Relaxed structures from a DFT study of these cases:
- tetrakis(dimethylamido)hafnium adsorbed on a full inhibitor layer of CF3COOH (bound by CF3COOH → C2O2F3* + ½ H2; 6.3 per nm²) on bare Ru(0001)
- the reaction Hf(NMe2)4 → C8H23HfN4* + H* (by C-H scission; Hf(NMe2)4 = tetrakis(dimethylamido)hafnium) at a full inhibitor layer of CF3COOH (bound by CF3COOH → C2O2F3* + ½ H2; 6.3 per nm²) on bare Ru(0001)
- the reaction [C2F3O2]* + Hf(NMe2)4 → NMe2* + [C2F3O2]Hf(NMe2)3* (Hf(NMe2)4 = tetrakis(dimethylamido)hafnium) at a full inhibitor layer of CF3COOH (bound by CF3COOH → C2O2F3* + ½ H2; 6.3 per nm²) on bare Ru(0001)
- the reaction Hf(NMe2)4 → Hf(NMe2)3* + NMe2* (Hf(NMe2)4 = tetrakis(dimethylamido)hafnium) at a full inhibitor layer of CF3COOH (bound by CF3COOH → C2O2F3* + ½ H2; 6.3 per nm²) on bare Ru(0001)
- tetrakis(dimethylamido)hafnium adsorbed on a full inhibitor layer of CF3COOH (bound by CF3COOH → C2O2F3* + ½ H2; 6.3 per nm²), less one molecule per cell, on bare Ru(0001)
- the reaction Hf(NMe2)4 → C8H23HfN4* + H* (by C-H scission; Hf(NMe2)4 = tetrakis(dimethylamido)hafnium) at a full inhibitor layer of CF3COOH (bound by CF3COOH → C2O2F3* + ½ H2; 6.3 per nm²), less one molecule per cell, on bare Ru(0001)
- the reaction [C2F3O2]* + Hf(NMe2)4 → NMe2* + [C2F3O2]Hf(NMe2)3* (Hf(NMe2)4 = tetrakis(dimethylamido)hafnium) at a full inhibitor layer of CF3COOH (bound by CF3COOH → C2O2F3* + ½ H2; 6.3 per nm²), less one molecule per cell, on bare Ru(0001)
- the reaction Hf(NMe2)4 → Hf(NMe2)3* + NMe2* (Hf(NMe2)4 = tetrakis(dimethylamido)hafnium) at a full inhibitor layer of CF3COOH (bound by CF3COOH → C2O2F3* + ½ H2; 6.3 per nm²), less one molecule per cell, on bare Ru(0001)

They can include metastable forms and reference structures, such as a clean host or a free molecule. Learned potentials proposed many of the starting structures, and made any amorphous part.

A slab (C20F30O20Ru100), relaxed in r2SCAN+rVV10 with the first 50 atoms held:
170
Lattice="13.485 0 0 -6.7425 11.6784 0 0 0 25" pbc="T T F"
Ru 0 1.557 6
Ru 2.697 1.557 6
Ru 5.394 1.557 6
Ru 8.091 1.557 6
Ru 10.788 1.557 6
Ru -1.349 3.893 6
Ru 1.348 3.893 6
Ru 4.045 3.893 6
Ru 6.742 3.893 6
Ru 9.439 3.893 6
Ru -2.697 6.229 6
Ru 0 6.229 6
Ru 2.697 6.229 6
Ru 5.394 6.229 6
Ru 8.091 6.229 6
Ru -4.046 8.564 6
Ru -1.349 8.564 6
Ru 1.348 8.564 6
Ru 4.045 8.564 6
Ru 6.742 8.564 6
Ru -5.394 10.9 6
Ru -2.697 10.9 6
Ru 0 10.9 6
Ru 2.697 10.9 6
Ru 5.394 10.9 6
Ru 1.348 0.779 8.126
Ru 4.045 0.779 8.126
Ru 6.742 0.779 8.126
Ru 9.439 0.779 8.126
Ru 12.136 0.779 8.126
Ru 0 3.114 8.126
Ru 2.697 3.114 8.126
Ru 5.394 3.114 8.126
Ru 8.091 3.114 8.126
Ru 10.788 3.114 8.126
Ru -1.349 5.45 8.126
Ru 1.348 5.45 8.126
Ru 4.045 5.45 8.126
Ru 6.742 5.45 8.126
Ru 9.439 5.45 8.126
Ru -2.697 7.786 8.126
Ru 0 7.786 8.126
Ru 2.697 7.786 8.126
Ru 5.394 7.786 8.126
Ru 8.091 7.786 8.126
Ru -4.046 10.121 8.126
Ru -1.349 10.121 8.126
Ru 1.348 10.121 8.126
Ru 4.045 10.121 8.126
Ru 6.742 10.121 8.126
Ru -0.002 1.56 10.248
Ru 8.09 1.552 10.248
Ru 10.785 1.562 10.248
Ru 6.745 3.897 10.237
Ru 9.447 3.902 10.248
Ru 8.083 6.223 10.247
Ru 6.735 8.565 10.245
Ru -5.392 10.905 10.248
Ru 2.705 10.899 10.244
Ru 5.397 10.895 10.243
Ru 2.694 1.558 10.263
Ru 5.394 1.551 10.255
Ru -1.347 3.903 10.254
Ru 1.352 3.89 10.267
Ru 4.044 3.896 10.265
Ru -2.696 6.238 10.276
Ru 0.001 6.221 10.267
Ru 2.693 6.221 10.269
Ru 5.383 6.218 10.265
Ru -4.038 8.562 10.258
Ru -1.353 8.559 10.278
Ru 1.345 8.563 10.255
Ru 4.045 8.567 10.258
Ru -2.684 10.899 10.254
Ru 0.001 10.899 10.261
Ru 8.094 7.793 12.246
Ru 1.313 0.767 12.297
Ru 4.04 0.778 12.294
Ru 6.761 0.795 12.29
Ru 9.458 0.824 12.261
Ru 12.098 0.806 12.258
Ru -0.019 3.112 12.306
Ru 2.728 3.081 12.324
Ru 5.445 3.108 12.283
Ru 8.149 3.115 12.255
Ru 10.787 3.077 12.266
Ru 1.319 5.415 12.322
Ru -1.399 5.455 12.333
Ru 4.019 5.454 12.326
Ru 6.741 5.457 12.299
Ru 9.434 5.451 12.294
Ru -2.738 7.817 12.347
Ru 0.001 7.789 12.295
Ru 2.701 7.765 12.295
Ru 5.427 7.782 12.299
Ru -4.035 10.12 12.265
Ru -1.302 10.111 12.333
Ru 1.403 10.146 12.29
Ru 4.057 10.144 12.298
Ru 6.752 10.134 12.286
O 5.828 3.033 14.33
O 2.779 7.613 14.348
O -0.026 7.923 14.332
O -4.034 10.057 14.302
O 6.718 10.344 14.347
O 1.682 10.363 14.348
O 1.062 0.639 14.369
O 3.98 0.89 14.354
O 6.966 1.085 14.357
O 2.922 2.872 14.416
O 0.049 3.229 14.368
O 1.15 5.192 14.396
O -1.717 5.402 14.443
O 9.525 5.354 14.353
O 3.874 5.644 14.407
O 6.78 5.681 14.373
O 5.769 7.694 14.37
O -1.027 9.94 14.439
O 3.929 10.363 14.377
O -3.023 8.065 14.517
C 6.615 2.19 14.833
C 3.559 1.922 14.929
C 0.618 4.19 14.934
C 3.348 6.656 14.927
C 6.415 6.753 14.902
C -0.43 8.951 14.929
C 2.799 10.522 14.896
C -6.346 11.39 14.894
C -2.861 5.313 14.953
C -3.529 9.121 14.963
F 8.622 2.985 15.501
C 7.408 2.693 16.05
F 9.904 0.793 16.055
F 8.308 7.28 16.063
F 12.408 0.878 16.225
C 6.99 7.052 16.307
C 2.795 11.194 16.288
C 6.656 11.653 16.334
C 3.951 2.04 16.431
C -0.105 8.889 16.442
C 0.707 4.132 16.476
C 10.555 5.029 16.477
C 3.449 6.816 16.463
C -3.601 9.452 16.481
F 6.894 3.79 16.556
F 1.221 8.813 16.596
F 5.001 1.241 16.681
F 4.314 3.284 16.722
F 11.124 3.832 16.69
F 3.834 8.064 16.744
F -2.954 10.597 16.695
F 1.991 4.129 16.839
F 6.463 8.137 16.833
F -4.874 9.661 16.836
F 1.6 11.213 16.845
F 9.309 4.982 16.927
F 6.173 10.57 16.912
F 7.58 1.823 17.022
F 0.144 3.037 16.961
F 0.119 5.196 17.015
F 4.352 5.971 16.961
F -0.618 7.779 16.964
F 0.864 0.481 17.104
F 2.289 6.6 17.065
F -0.559 9.934 17.115
F 3.652 10.649 17.134
F 2.964 1.678 17.238
F -2.284 5.95 17.175
F 6.91 6.076 17.186
F -3.093 8.505 17.249

A slab (C26F27H24HfN4O18Ru100), relaxed in r2SCAN+rVV10 with the first 50 atoms held:
200
Lattice="13.485 0 0 -6.7425 11.6784 0 0 0 32.5" pbc="T T F"
Ru 0 1.557 6
Ru 2.697 1.557 6
Ru 5.394 1.557 6
Ru 8.091 1.557 6
Ru 10.788 1.557 6
Ru -1.349 3.893 6
Ru 1.348 3.893 6
Ru 4.045 3.893 6
Ru 6.742 3.893 6
Ru 9.439 3.893 6
Ru -2.697 6.229 6
Ru 0 6.229 6
Ru 2.697 6.229 6
Ru 5.394 6.229 6
Ru 8.091 6.229 6
Ru -4.046 8.564 6
Ru -1.349 8.564 6
Ru 1.348 8.564 6
Ru 4.045 8.564 6
Ru 6.742 8.564 6
Ru -5.394 10.9 6
Ru -2.697 10.9 6
Ru 0 10.9 6
Ru 2.697 10.9 6
Ru 5.394 10.9 6
Ru 1.348 0.779 8.126
Ru 4.045 0.779 8.126
Ru 6.742 0.779 8.126
Ru 9.439 0.779 8.126
Ru 12.136 0.779 8.126
Ru 0 3.114 8.126
Ru 2.697 3.114 8.126
Ru 5.394 3.114 8.126
Ru 8.091 3.114 8.126
Ru 10.788 3.114 8.126
Ru -1.349 5.45 8.126
Ru 1.348 5.45 8.126
Ru 4.045 5.45 8.126
Ru 6.742 5.45 8.126
Ru 9.439 5.45 8.126
Ru -2.697 7.786 8.126
Ru 0 7.786 8.126
Ru 2.697 7.786 8.126
Ru 5.394 7.786 8.126
Ru 8.091 7.786 8.126
Ru -4.046 10.121 8.126
Ru -1.349 10.121 8.126
Ru 1.348 10.121 8.126
Ru 4.045 10.121 8.126
Ru 6.742 10.121 8.126
Ru 8.088 1.556 10.25
Ru 4.04 8.567 10.24
Ru -2.698 10.899 10.242
Ru 2.696 10.9 10.249
Ru 5.392 10.898 10.249
Ru 0.003 1.558 10.252
Ru 2.69 1.556 10.264
Ru 5.397 1.552 10.253
Ru 10.784 1.558 10.253
Ru -1.343 3.892 10.263
Ru 1.352 3.889 10.271
Ru 4.04 3.896 10.261
Ru 6.747 3.89 10.253
Ru 9.44 3.898 10.251
Ru -2.696 6.241 10.272
Ru 0.004 6.224 10.266
Ru 2.697 6.225 10.265
Ru 5.39 6.218 10.25
Ru 8.089 6.224 10.261
Ru -4.048 8.559 10.267
Ru -1.349 8.554 10.262
Ru 1.35 8.566 10.263
Ru 6.746 8.563 10.251
Ru -5.399 10.904 10.258
Ru 0.008 10.906 10.258
Ru 5.386 7.815 12.248
Ru 1.314 0.761 12.319
Ru 4.054 0.77 12.284
Ru 6.763 0.793 12.32
Ru 9.481 0.766 12.268
Ru 12.082 0.79 12.266
Ru -0.005 3.107 12.328
Ru 2.742 3.084 12.322
Ru 5.406 3.129 12.258
Ru 8.115 3.09 12.309
Ru 10.796 3.067 12.267
Ru 1.342 5.425 12.313
Ru 6.741 5.447 12.302
Ru 9.46 5.442 12.298
Ru -1.377 5.457 12.311
Ru 4.055 5.469 12.326
Ru -2.704 7.831 12.34
Ru 0.007 7.796 12.305
Ru 2.723 7.785 12.297
Ru 8.06 7.767 12.307
Ru -4.039 10.117 12.28
Ru -1.346 10.14 12.253
Ru 1.352 10.115 12.317
Ru 4.053 10.144 12.277
Ru 6.713 10.129 12.293
O -3.984 10.043 14.331
O 1.046 0.591 14.412
O 4.107 0.88 14.352
O 7.007 0.927 14.414
O 8.186 2.848 14.4
O 3.112 2.897 14.421
O 0.191 3.253 14.408
O 1.271 5.231 14.386
O 9.638 5.326 14.375
O -1.6 5.399 14.401
O 6.826 5.577 14.378
O 4.061 5.753 14.428
O 7.851 7.585 14.401
O 2.898 7.683 14.368
O 0.059 7.977 14.374
O 1.186 9.934 14.395
O 6.616 10.34 14.364
O -2.786 8.145 14.49
C 7.712 1.818 14.94
C 3.741 1.932 14.921
C 0.779 4.218 14.941
C -2.725 5.233 14.925
C 7.366 6.556 14.937
C 3.514 6.75 14.944
C 0.588 8.968 14.928
C -6.385 11.355 14.921
C -3.397 9.13 14.96
F 12.412 0.768 16.416
C 8.136 1.618 16.414
C 4.197 2.075 16.395
C -2.711 4.756 16.392
C 6.678 11.552 16.391
F 9.481 1.649 16.473
F -1.892 3.694 16.472
C 0.977 4.179 16.473
C 7.432 6.527 16.478
C 3.625 6.963 16.469
C 0.389 9.082 16.45
C -3.489 9.362 16.488
F 4.709 3.292 16.593
F 5.14 1.181 16.689
F 4.158 8.177 16.693
F -0.551 10.019 16.664
F 2.272 4.35 16.761
F 9.574 4.36 16.797
F -3.041 10.588 16.785
F 7.738 0.453 16.902
F 8.689 6.74 16.885
F -4.777 9.328 16.864
F 6.232 10.421 16.931
F 0.591 3.019 16.999
F 7.016 5.37 16.972
F 2.417 6.948 17.034
F 6.676 7.511 16.983
F -0.031 7.946 16.991
F 0.932 0.344 17.134
F 0.299 5.167 17.063
F 4.383 6.047 17.056
F 1.508 9.471 17.064
F 3.176 1.886 17.237
F 7.655 2.591 17.191
F -2.27 5.704 17.218
F -2.808 8.471 17.192
H 3.809 10.629 17.842
H 12.064 2.097 18.649
H 10.05 0.33 18.831
H 10.522 2.914 18.919
H 5.511 8.999 18.871
C 3.604 10.958 18.869
H -4.355 11.533 19.078
H -1.431 3.761 19.228
H 2.747 10.373 19.229
C 11.539 2.795 19.317
H 2.085 2.282 19.422
N 4.755 10.784 19.727
C 5.166 9.399 19.832
H -5.44 10.407 19.896
C -4.889 11.344 20.017
H 4.336 8.763 20.174
N 0.958 0.755 20.347
C 1.646 2.028 20.395
H 5.981 9.288 20.556
N 11.532 2.307 20.684
H 0.957 2.829 20.672
Hf 12.467 0.525 20.831
H -4.131 11.197 20.801
H 2.468 2.013 21.128
H 9.805 3.344 21.304
C 10.854 3.194 21.596
H -2.158 4.187 21.618
H 10.873 2.784 22.607
H 3.754 10.758 22.57
N 5.666 11.604 22.777
H 0.821 0.639 23.313
C 4.517 10.922 23.336
H 4.793 9.94 23.749
C -0.039 0.138 23.763
H 7.053 10.866 24.192
H 4.06 11.501 24.151
H -0.396 0.758 24.599

A slab (C26F27H24HfN4O18Ru100), relaxed in r2SCAN+rVV10 with the first 50 atoms held:
200
Lattice="13.485 0 0 -6.7425 11.6784 0 0 0 32.5" pbc="T T F"
Ru 0 1.557 6
Ru 2.697 1.557 6
Ru 5.394 1.557 6
Ru 8.091 1.557 6
Ru 10.788 1.557 6
Ru -1.349 3.893 6
Ru 1.348 3.893 6
Ru 4.045 3.893 6
Ru 6.742 3.893 6
Ru 9.439 3.893 6
Ru -2.697 6.229 6
Ru 0 6.229 6
Ru 2.697 6.229 6
Ru 5.394 6.229 6
Ru 8.091 6.229 6
Ru -4.046 8.564 6
Ru -1.349 8.564 6
Ru 1.348 8.564 6
Ru 4.045 8.564 6
Ru 6.742 8.564 6
Ru -5.394 10.9 6
Ru -2.697 10.9 6
Ru 0 10.9 6
Ru 2.697 10.9 6
Ru 5.394 10.9 6
Ru 1.348 0.779 8.126
Ru 4.045 0.779 8.126
Ru 6.742 0.779 8.126
Ru 9.439 0.779 8.126
Ru 12.136 0.779 8.126
Ru 0 3.114 8.126
Ru 2.697 3.114 8.126
Ru 5.394 3.114 8.126
Ru 8.091 3.114 8.126
Ru 10.788 3.114 8.126
Ru -1.349 5.45 8.126
Ru 1.348 5.45 8.126
Ru 4.045 5.45 8.126
Ru 6.742 5.45 8.126
Ru 9.439 5.45 8.126
Ru -2.697 7.786 8.126
Ru 0 7.786 8.126
Ru 2.697 7.786 8.126
Ru 5.394 7.786 8.126
Ru 8.091 7.786 8.126
Ru -4.046 10.121 8.126
Ru -1.349 10.121 8.126
Ru 1.348 10.121 8.126
Ru 4.045 10.121 8.126
Ru 6.742 10.121 8.126
Ru 8.088 1.556 10.25
Ru 4.04 8.567 10.24
Ru -2.698 10.9 10.243
Ru 2.696 10.9 10.249
Ru 5.392 10.898 10.249
Ru 0.003 1.558 10.252
Ru 2.691 1.556 10.264
Ru 5.397 1.552 10.253
Ru 10.784 1.558 10.253
Ru -1.344 3.893 10.263
Ru 1.352 3.889 10.27
Ru 4.04 3.897 10.261
Ru 6.748 3.89 10.252
Ru 9.44 3.898 10.251
Ru -2.696 6.241 10.271
Ru 0.003 6.224 10.265
Ru 2.697 6.224 10.265
Ru 5.39 6.217 10.25
Ru 8.089 6.225 10.261
Ru -4.048 8.559 10.266
Ru -1.349 8.554 10.263
Ru 1.35 8.565 10.263
Ru 6.746 8.564 10.252
Ru -5.399 10.904 10.257
Ru 0.008 10.906 10.258
Ru 5.386 7.816 12.249
Ru 1.315 0.762 12.319
Ru 4.054 0.77 12.284
Ru 6.762 0.793 12.32
Ru 9.481 0.766 12.268
Ru 12.082 0.79 12.266
Ru -0.006 3.107 12.327
Ru 2.742 3.085 12.322
Ru 5.406 3.13 12.259
Ru 8.115 3.09 12.308
Ru 10.795 3.067 12.268
Ru 1.342 5.425 12.313
Ru 6.741 5.447 12.302
Ru 9.46 5.442 12.298
Ru -1.377 5.457 12.311
Ru 4.055 5.469 12.326
Ru -2.703 7.83 12.341
Ru 0.006 7.796 12.304
Ru 2.723 7.785 12.297
Ru 8.06 7.768 12.306
Ru -4.038 10.117 12.279
Ru -1.347 10.14 12.254
Ru 1.352 10.115 12.317
Ru 4.053 10.143 12.278
Ru 6.713 10.13 12.294
O -3.983 10.044 14.331
O 1.051 0.595 14.412
O 4.107 0.88 14.352
O 7.007 0.928 14.413
O 8.186 2.848 14.399
O 3.111 2.898 14.42
O 0.188 3.253 14.407
O 1.27 5.231 14.386
O 9.637 5.325 14.376
O -1.601 5.396 14.402
O 6.825 5.577 14.378
O 4.059 5.752 14.428
O 7.85 7.585 14.4
O 2.899 7.683 14.368
O 0.059 7.977 14.373
O 1.186 9.933 14.395
O 6.617 10.346 14.364
O -2.786 8.146 14.493
C 7.712 1.818 14.94
C 3.742 1.933 14.921
C 0.776 4.218 14.94
C -2.727 5.233 14.926
C 7.365 6.556 14.936
C 3.513 6.749 14.944
C 0.588 8.967 14.927
C -6.381 11.36 14.922
C -3.396 9.131 14.962
F 12.427 0.777 16.426
C 8.137 1.618 16.414
C 4.2 2.077 16.393
C -2.715 4.76 16.395
C 0.387 9.082 16.449
C 6.687 11.554 16.393
F 9.482 1.647 16.472
F -1.897 3.699 16.483
C 0.97 4.178 16.472
C 7.43 6.529 16.477
C 3.621 6.961 16.47
C -3.49 9.365 16.49
F 4.71 3.295 16.591
F 5.144 1.185 16.686
F 4.153 8.174 16.697
F -0.553 10.02 16.661
F 2.265 4.345 16.764
F 9.568 4.366 16.798
F -3.044 10.592 16.787
F 7.738 0.453 16.902
F 8.685 6.745 16.886
F -4.778 9.329 16.864
F 6.236 10.423 16.928
F 0.579 3.019 16.995
F 7.015 5.372 16.972
F 2.411 6.944 17.031
F 6.671 7.512 16.979
F -0.035 7.947 16.99
F 0.946 0.336 17.137
F 0.294 5.167 17.062
F 4.377 6.044 17.057
F 1.504 9.472 17.064
F 3.18 1.886 17.237
F 7.656 2.592 17.19
F -2.276 5.713 17.216
F -2.808 8.475 17.194
H 3.841 10.594 17.832
H 11.993 2.142 18.691
H 10.029 0.261 18.84
H 10.388 2.844 18.918
H 5.6 9.011 18.851
C 3.63 10.904 18.864
H -4.398 11.635 19.149
H 2.803 10.276 19.224
H 1.914 2.414 19.258
H -1.64 3.788 19.305
C 11.395 2.786 19.354
N 4.795 10.77 19.711
C 5.251 9.4 19.815
C -4.881 11.547 20.131
H 4.444 8.738 20.162
H -5.353 10.561 20.176
N 0.889 0.92 20.342
C 1.482 2.238 20.251
H 0.733 3.011 20.435
H 6.075 9.316 20.531
N 11.372 2.266 20.709
Hf 12.422 0.553 20.841
H -4.086 11.579 20.891
H 2.292 2.363 20.985
H 9.55 3.16 21.282
C 10.594 3.076 21.614
H 10.994 4.098 21.685
H 3.831 10.593 22.532
H 10.601 2.638 22.613
N 5.676 11.572 22.767
H 0.777 0.721 23.327
C 4.589 10.775 23.299
H 4.945 9.796 23.655
C -0.035 0.129 23.754
H 7.135 10.863 24.125
H 4.099 11.272 24.148
H 13.057 0.67 24.627

A slab (C26F27H24HfN4O18Ru100), relaxed in r2SCAN+rVV10 with the first 50 atoms held:
200
Lattice="13.485 0 0 -6.7425 11.6784 0 0 0 32.5" pbc="T T F"
Ru 0 1.557 6
Ru 2.697 1.557 6
Ru 5.394 1.557 6
Ru 8.091 1.557 6
Ru 10.788 1.557 6
Ru -1.349 3.893 6
Ru 1.348 3.893 6
Ru 4.045 3.893 6
Ru 6.742 3.893 6
Ru 9.439 3.893 6
Ru -2.697 6.229 6
Ru 0 6.229 6
Ru 2.697 6.229 6
Ru 5.394 6.229 6
Ru 8.091 6.229 6
Ru -4.046 8.564 6
Ru -1.349 8.564 6
Ru 1.348 8.564 6
Ru 4.045 8.564 6
Ru 6.742 8.564 6
Ru -5.394 10.9 6
Ru -2.697 10.9 6
Ru 0 10.9 6
Ru 2.697 10.9 6
Ru 5.394 10.9 6
Ru 1.348 0.779 8.126
Ru 4.045 0.779 8.126
Ru 6.742 0.779 8.126
Ru 9.439 0.779 8.126
Ru 12.136 0.779 8.126
Ru 0 3.114 8.126
Ru 2.697 3.114 8.126
Ru 5.394 3.114 8.126
Ru 8.091 3.114 8.126
Ru 10.788 3.114 8.126
Ru -1.349 5.45 8.126
Ru 1.348 5.45 8.126
Ru 4.045 5.45 8.126
Ru 6.742 5.45 8.126
Ru 9.439 5.45 8.126
Ru -2.697 7.786 8.126
Ru 0 7.786 8.126
Ru 2.697 7.786 8.126
Ru 5.394 7.786 8.126
Ru 8.091 7.786 8.126
Ru -4.046 10.121 8.126
Ru -1.349 10.121 8.126
Ru 1.348 10.121 8.126
Ru 4.045 10.121 8.126
Ru 6.742 10.121 8.126
Ru 10.784 1.561 10.241
Ru 5.394 6.22 10.245
Ru 4.04 8.562 10.239
Ru -2.696 10.897 10.244
Ru 2.695 10.9 10.248
Ru 5.393 10.894 10.239
Ru 0.003 1.557 10.251
Ru 2.69 1.553 10.26
Ru 5.398 1.551 10.253
Ru 8.086 1.56 10.254
Ru -1.345 3.894 10.255
Ru 1.349 3.889 10.263
Ru 4.041 3.893 10.254
Ru 6.747 3.891 10.252
Ru 9.439 3.899 10.252
Ru -2.699 6.239 10.269
Ru 0.003 6.229 10.263
Ru 2.695 6.228 10.262
Ru 8.088 6.224 10.265
Ru -4.051 8.56 10.268
Ru -1.346 8.557 10.259
Ru 1.354 8.568 10.274
Ru 6.746 8.564 10.253
Ru -5.396 10.901 10.258
Ru 0.012 10.906 10.266
Ru 5.379 7.824 12.25
Ru 1.32 0.761 12.314
Ru 4.049 0.769 12.283
Ru 6.75 0.804 12.329
Ru 9.471 0.804 12.286
Ru 12.099 0.794 12.255
Ru -0.016 3.106 12.323
Ru 2.73 3.082 12.306
Ru 5.402 3.128 12.255
Ru 8.115 3.097 12.324
Ru 10.793 3.062 12.259
Ru 1.335 5.422 12.301
Ru 9.461 5.439 12.302
Ru -1.376 5.456 12.303
Ru 4.054 5.458 12.304
Ru 6.735 5.452 12.308
Ru -2.699 7.825 12.327
Ru 0.009 7.794 12.31
Ru 2.727 7.773 12.318
Ru 8.058 7.77 12.313
Ru -4.033 10.114 12.289
Ru -1.339 10.139 12.254
Ru 4.083 10.108 12.289
Ru 6.709 10.13 12.308
Ru 1.334 10.107 12.372
H 2.84 10.962 13.286
O 1.131 0.597 14.424
O 4.037 0.878 14.352
O 2.988 2.871 14.403
O 0.151 3.254 14.42
O 1.248 5.225 14.366
O 9.658 5.315 14.394
O -1.58 5.417 14.396
O 4.029 5.624 14.392
O 6.803 5.605 14.398
O 2.914 7.588 14.422
O 7.866 7.592 14.423
O 0.055 7.897 14.41
O -3.947 10.007 14.359
O 6.682 10.357 14.412
O 6.867 1.033 14.451
O 8.08 2.94 14.47
O -2.76 8.098 14.464
O 1.078 9.907 14.474
H 11.371 0.386 14.861
C 3.6 1.903 14.917
C 0.745 4.226 14.933
C -2.698 5.257 14.931
C 3.509 6.612 14.945
H 9.739 1.017 14.959
C 7.511 1.958 14.993
C 7.376 6.565 14.955
C 0.535 8.897 14.981
C -3.358 9.077 14.959
C -6.233 11.331 14.959
C 10.653 0.857 15.536
H 4.23 10.043 15.514
H 11.034 1.814 15.87
C 3.976 2.05 16.405
C -2.655 4.834 16.415
C 7.648 1.827 16.534
F -1.82 3.781 16.535
C 0.955 4.238 16.461
C 7.52 6.483 16.493
C 3.727 6.765 16.461
C 0.339 8.99 16.506
C -3.416 9.247 16.494
C 3.854 10.416 16.468
C -6.4 11.427 16.492
F 4.564 3.24 16.564
F 4.476 7.875 16.63
F 2.254 4.413 16.723
F -0.598 9.921 16.739
N 3.633 11.651 16.669
F 13.016 0.779 16.798
F 4.839 1.096 16.765
F 8.797 6.676 16.834
F -2.984 10.463 16.834
F 7.493 0.541 16.898
F 9.648 4.425 16.85
F -4.685 9.156 16.905
F 8.903 2.152 16.978
F 0.57 3.105 17.04
F 0.302 5.255 17.029
F 7.128 5.299 16.959
F 4.384 5.762 17.013
F 6.522 10.317 16.988
F 2.582 6.963 17.121
F 6.811 7.43 17.113
F -0.039 7.851 17.055
F -2.696 8.342 17.143
F 1.452 9.412 17.139
F -5.258 11.642 17.121
F 2.94 1.982 17.234
F 6.836 2.597 17.22
F -2.213 5.803 17.21
H 3.675 9.721 17.269
H -0.51 11.657 18.67
Hf 9.635 0.549 18.78
H 4.921 9.041 19.102
H 5.489 10.708 19.071
H -0.601 2.731 19.211
H 10.901 4.097 19.215
N 10.92 1.992 19.346
H 12.772 0.984 19.405
H 9.307 3.365 19.421
C 6.459 0.471 19.61
C 4.837 10.016 19.603
N 3.466 10.492 19.623
N 7.87 0.775 19.738
H 5.843 1.379 19.675
C 12.323 1.93 19.706
C 10.359 3.285 19.712
H 2.611 8.572 19.813
C 2.606 9.548 20.318
H 1.578 9.91 20.343
H -0.603 11.484 20.424
H 5.232 9.9 20.621
H -1.024 2.043 20.791
H 10.425 3.458 20.797
C 8.157 1.245 21.092
H 9.231 1.401 21.247
H 7.651 2.195 21.31
H 2.948 9.387 21.349
H 7.831 0.505 21.836
